Relaxed structures: Pmmn Cu3Sn(100) on Cmcm BaPd(010)

4 cells of Cu3Sn(100) on 5 of BaPd(010), with [001] along [001]; the film is strained by +0.6% and −3.1% in the plane and +1.6% along its normal. The learned potential PET-MAD placed the film on the substrate, for up to three pairs of terminations. DFT then relaxed up to 6 Å on each side of the interface, with the rest of the substrate held and the rest of the film rigid, and the same atoms of each slab alone.

The interface (20 Ba, 72 Cu, 20 Pd and 24 Sn atoms), relaxed in r2SCAN+rVV10:
136
Lattice="0 4.611 0 -21.9735 0 0 0 0 38.4" pbc="T T F"
Ba -19.776 1.16 7.69
Ba -15.381 1.16 7.69
Ba -10.986 1.16 7.69
Ba -6.592 1.16 7.69
Ba -2.197 1.16 7.69
Pd -17.582 3.467 8.67
Pd -13.187 3.467 8.67
Pd -8.793 3.467 8.67
Pd -4.398 3.467 8.67
Pd -0.003 3.467 8.67
Pd -21.97 1.16 10.171
Pd -17.576 1.16 10.171
Pd -13.181 1.16 10.171
Pd -8.786 1.16 10.171
Pd -4.391 1.16 10.171
Ba -19.779 3.462 11.009
Ba -15.384 3.462 11.009
Ba -10.989 3.462 11.009
Ba -6.594 3.462 11.009
Ba -2.2 3.462 11.009
Ba -17.577 1.155 13.349
Ba -13.121 1.16 13.518
Ba -0.063 1.158 13.518
Ba -8.794 1.164 13.678
Ba -4.385 1.164 13.679
Pd -19.753 3.462 14.155
Pd -15.402 3.465 14.16
Pd -11.02 3.472 14.496
Pd -6.588 3.476 14.524
Pd -2.158 3.469 14.5
Pd -19.672 1.155 15.601
Pd -15.483 1.159 15.605
Pd -6.584 1.169 16.102
Pd -11.232 1.165 16.154
Pd -1.938 1.162 16.166
Ba -17.579 3.456 16.704
Ba -21.677 3.463 16.784
Ba -13.472 3.467 16.788
Ba -8.945 3.475 16.995
Ba -4.224 3.476 16.994
Sn -6.575 1.141 18.87
Sn -11.815 1.141 18.953
Sn -1.321 1.138 18.966
Sn -17.552 1.12 19.502
Cu -20.467 1.195 19.595
Cu -14.636 1.198 19.601
Cu -19.082 3.388 19.693
Cu -16.028 3.39 19.69
Cu -9.194 1.24 19.762
Cu -3.951 1.243 19.76
Cu -21.83 3.42 19.822
Cu -13.271 3.423 19.824
Cu -10.716 3.439 19.792
Cu -2.42 3.435 19.789
Cu -7.806 3.434 19.861
Cu -5.341 3.432 19.863
Cu -10.756 1.847 21.767
Cu -2.379 1.845 21.765
Cu -21.744 1.878 21.812
Cu -18.897 1.88 21.804
Cu -16.21 1.88 21.804
Cu -13.362 1.877 21.813
Cu -17.554 4.098 21.759
Sn -20.331 4.207 21.829
Sn -14.777 4.206 21.828
Cu -7.861 1.864 21.851
Cu -5.275 1.864 21.854
Cu -12.036 4.086 21.918
Cu -1.098 4.087 21.912
Sn -9.303 4.165 21.861
Sn -3.834 4.163 21.856
Cu -6.569 4.09 21.974
Sn -17.554 1.109 24.031
Sn -12.063 1.117 24.034
Sn -1.072 1.117 24.033
Cu -20.292 1.246 24.011
Cu -14.816 1.244 24.01
Cu -9.325 1.24 24.002
Cu -3.809 1.238 24
Cu -21.666 3.397 24.032
Cu -18.921 3.402 23.974
Cu -16.186 3.402 23.974
Cu -13.444 3.397 24.032
Cu -10.676 3.392 24.028
Cu -5.178 3.389 24.05
Cu -2.459 3.392 24.024
Sn -6.567 1.11 24.067
Cu -7.955 3.389 24.05
Cu -21.667 1.91 26.208
Cu -18.935 1.911 26.207
Cu -16.174 1.91 26.208
Cu -13.442 1.911 26.207
Cu -10.68 1.91 26.208
Cu -7.948 1.911 26.207
Cu -5.187 1.91 26.208
Cu -2.455 1.911 26.207
Cu -17.553 4.062 26.227
Cu -12.06 4.062 26.227
Cu -6.567 4.062 26.227
Cu -1.073 4.062 26.227
Sn -20.3 4.198 26.174
Sn -14.806 4.198 26.174
Sn -9.313 4.198 26.174
Sn -3.82 4.198 26.174
Sn -17.555 1.133 28.358
Sn -12.061 1.133 28.358
Sn -6.568 1.133 28.358
Sn -1.074 1.133 28.358
Cu -20.301 1.164 28.362
Cu -14.808 1.164 28.362
Cu -9.314 1.164 28.362
Cu -3.821 1.164 28.362
Cu -21.603 3.417 28.375
Cu -18.998 3.418 28.375
Cu -16.11 3.417 28.375
Cu -13.505 3.418 28.375
Cu -10.617 3.417 28.375
Cu -8.011 3.418 28.375
Cu -5.123 3.417 28.375
Cu -2.518 3.418 28.375
Cu -17.554 4.06 30.44
Cu -12.06 4.06 30.44
Cu -6.567 4.06 30.44
Cu -1.074 4.06 30.44
Cu -21.647 1.865 30.462
Cu -18.957 1.866 30.464
Cu -16.153 1.865 30.462
Cu -13.463 1.866 30.464
Cu -10.66 1.865 30.462
Cu -7.97 1.866 30.464
Cu -5.167 1.865 30.462
Cu -2.477 1.866 30.464
Sn -20.303 4.159 30.796
Sn -14.81 4.159 30.796
Sn -9.316 4.159 30.796
Sn -3.823 4.159 30.796

The strained slab of Pmmn Cu3Sn(100) alone (72 Cu and 24 Sn atoms), relaxed in r2SCAN+rVV10:
96
Lattice="0 4.611 0 -21.9735 0 0 0 0 25.6" pbc="T T F"
Sn -17.55 1.164 7.116
Sn -12.057 1.162 7.115
Sn -6.564 1.162 7.115
Sn -1.068 1.163 7.115
Cu -20.296 1.269 7.443
Cu -14.803 1.269 7.443
Cu -9.31 1.27 7.443
Cu -3.816 1.274 7.444
Cu -21.678 3.454 7.416
Cu -18.913 3.455 7.416
Cu -16.187 3.454 7.416
Cu -13.42 3.453 7.416
Cu -10.695 3.453 7.416
Cu -7.925 3.453 7.416
Cu -5.205 3.453 7.416
Cu -2.427 3.454 7.416
Cu -21.748 1.895 9.523
Cu -18.844 1.895 9.523
Cu -16.256 1.895 9.523
Cu -13.35 1.894 9.523
Cu -10.762 1.894 9.523
Cu -7.857 1.894 9.523
Cu -5.269 1.894 9.523
Cu -2.363 1.894 9.523
Sn -20.296 4.184 9.525
Cu -17.55 4.152 9.519
Sn -14.803 4.184 9.524
Cu -12.057 4.152 9.519
Sn -9.31 4.183 9.523
Cu -6.564 4.152 9.52
Sn -3.816 4.183 9.521
Cu -1.069 4.152 9.519
Sn -17.55 1.123 11.74
Sn -12.056 1.122 11.74
Sn -6.563 1.123 11.74
Sn -1.07 1.123 11.74
Cu -20.297 1.272 11.676
Cu -14.803 1.271 11.676
Cu -9.309 1.271 11.675
Cu -3.817 1.269 11.674
Cu -21.681 3.415 11.688
Cu -18.912 3.415 11.687
Cu -16.186 3.415 11.687
Cu -13.419 3.415 11.687
Cu -10.693 3.415 11.687
Cu -7.926 3.415 11.687
Cu -5.197 3.415 11.686
Cu -2.435 3.415 11.686
Sn -20.296 4.218 13.847
Sn -14.803 4.218 13.847
Sn -9.309 4.218 13.847
Sn -3.816 4.218 13.847
Cu -21.663 1.93 13.881
Cu -18.931 1.931 13.88
Cu -16.17 1.93 13.881
Cu -13.438 1.931 13.88
Cu -10.677 1.93 13.881
Cu -7.945 1.931 13.88
Cu -5.183 1.93 13.881
Cu -2.451 1.931 13.88
Cu -17.55 4.082 13.901
Cu -12.056 4.082 13.901
Cu -6.563 4.082 13.901
Cu -1.069 4.082 13.901
Cu -20.297 1.184 16.036
Sn -17.551 1.153 16.031
Cu -14.804 1.184 16.036
Sn -12.057 1.153 16.031
Cu -9.31 1.184 16.036
Sn -6.564 1.153 16.031
Cu -3.817 1.184 16.036
Sn -1.071 1.153 16.031
Cu -21.6 3.438 16.048
Cu -18.994 3.438 16.048
Cu -16.106 3.438 16.048
Cu -13.501 3.438 16.048
Cu -10.613 3.438 16.048
Cu -8.008 3.438 16.048
Cu -5.12 3.438 16.048
Cu -2.514 3.438 16.048
Cu -21.643 1.885 18.136
Cu -18.953 1.886 18.137
Cu -16.149 1.885 18.136
Cu -13.459 1.886 18.137
Cu -10.656 1.885 18.136
Cu -7.966 1.886 18.137
Cu -5.163 1.885 18.136
Cu -2.473 1.886 18.137
Cu -17.55 4.08 18.113
Cu -12.057 4.08 18.113
Cu -6.563 4.08 18.113
Cu -1.07 4.08 18.113
Sn -20.299 4.179 18.469
Sn -14.806 4.179 18.469
Sn -9.312 4.179 18.469
Sn -3.819 4.179 18.469
